Relaxed crystal structures

RbSrBiO3 (P-3m1), relaxed in r2SCAN:
{"group": "P-3m1", "cell": {"a": 6.328, "c": 6.994}, "sites": [["Rb", "2d", "1/3", "2/3", 0.114], ["Sr", "1a", 0, 0, 0], ["Sr", "1b", 0, 0, 0.5], ["Bi", "2d", "1/3", "2/3", 0.6189], ["O", "6i", 0.1692, 0.8308, 0.7609]]}

KSrBiO3 (P-3), relaxed in r2SCAN:
{"group": "P-3", "cell": {"a": 6.252, "c": 6.839}, "sites": [["Sr", "1a", 0, 0, 0], ["Sr", "1b", 0, 0, 0.5], ["K", "2d", "1/3", "2/3", 0.6064], ["Bi", "2d", "1/3", "2/3", 0.1143], ["O", "6g", 0.1118, 0.3411, 0.2609]]}

Rb4SrZnO4 (I222), relaxed in r2SCAN:
{"group": "I222", "cell": {"a": 6.302, "b": 11.085, "c": 6.038}, "sites": [["Sr", "2a", 0, 0, 0], ["Zn", "2c", 0, 0, 0.5], ["Rb", "8k", 0.1283, 0.3461, 0.2344], ["O", "8k", 0.1866, 0.098, 0.2914]]}

RbSrBiO3 (P63), relaxed in r2SCAN:
{"group": "P6_3", "cell": {"a": 6.382, "c": 6.896}, "sites": [["Sr", "2a", 0, 0, 0], ["Rb", "2b", "1/3", "2/3", 0.6174], ["Bi", "2b", "1/3", "2/3", 0.12], ["O", "6c", 0.1508, 0.34, 0.2637]]}

RbSrBiO3 (P3), relaxed in r2SCAN:
{"group": "P3", "cell": {"a": 6.301, "c": 7.324}, "sites": [["Sr", "1a", 0, 0, 0], ["Rb", "1a", 0, 0, 0.5047], ["Sr", "1b", "1/3", "2/3", 0.0873], ["Rb", "1c", "2/3", "1/3", 0.8526], ["Bi", "1b", "1/3", "2/3", 0.6471], ["Bi", "1c", "2/3", "1/3", 0.3293], ["O", "3d", 0.1396, 0.3591, 0.8032], ["O", "3d", 0.9402, 0.633, 0.1948]]}

RbSrBiO3 (P-3), relaxed in r2SCAN:
{"group": "P-3", "cell": {"a": 6.404, "c": 7.004}, "sites": [["Rb", "1a", 0, 0, 0], ["Rb", "1b", 0, 0, 0.5], ["Sr", "2d", "1/3", "2/3", 0.092], ["Bi", "2d", "1/3", "2/3", 0.6273], ["O", "6g", 0.9434, 0.5966, 0.2124]]}

CsSrBiO3 (P3), relaxed in r2SCAN:
{"group": "P3", "cell": {"a": 6.371, "c": 7.738}, "sites": [["Sr", "1a", 0, 0, 0], ["Cs", "1a", 0, 0, 0.5019], ["Sr", "1b", "1/3", "2/3", 0.0829], ["Cs", "1c", "2/3", "1/3", 0.8371], ["Bi", "1b", "1/3", "2/3", 0.6662], ["Bi", "1c", "2/3", "1/3", 0.3075], ["O", "3d", 0.1623, 0.3598, 0.8135], ["O", "3d", 0.9416, 0.6303, 0.1829]]}

CsSrBiO3 (P-3m1), relaxed in r2SCAN:
{"group": "P-3m1", "cell": {"a": 6.379, "c": 7.187}, "sites": [["Cs", "2d", "1/3", "2/3", 0.1221], ["Sr", "1a", 0, 0, 0], ["Sr", "1b", 0, 0, 0.5], ["Bi", "2d", "1/3", "2/3", 0.6252], ["O", "6i", 0.1676, 0.8324, 0.7583]]}

CsSrBiO3 (P63mc), relaxed in r2SCAN:
{"group": "P6_3mc", "cell": {"a": 6.448, "c": 7.109}, "sites": [["Sr", "2a", 0, 0, 0], ["Cs", "2b", "1/3", "2/3", 0.6316], ["Bi", "2b", "1/3", "2/3", 0.1336], ["O", "6c", 0.1684, 0.8316, 0.2665]]}
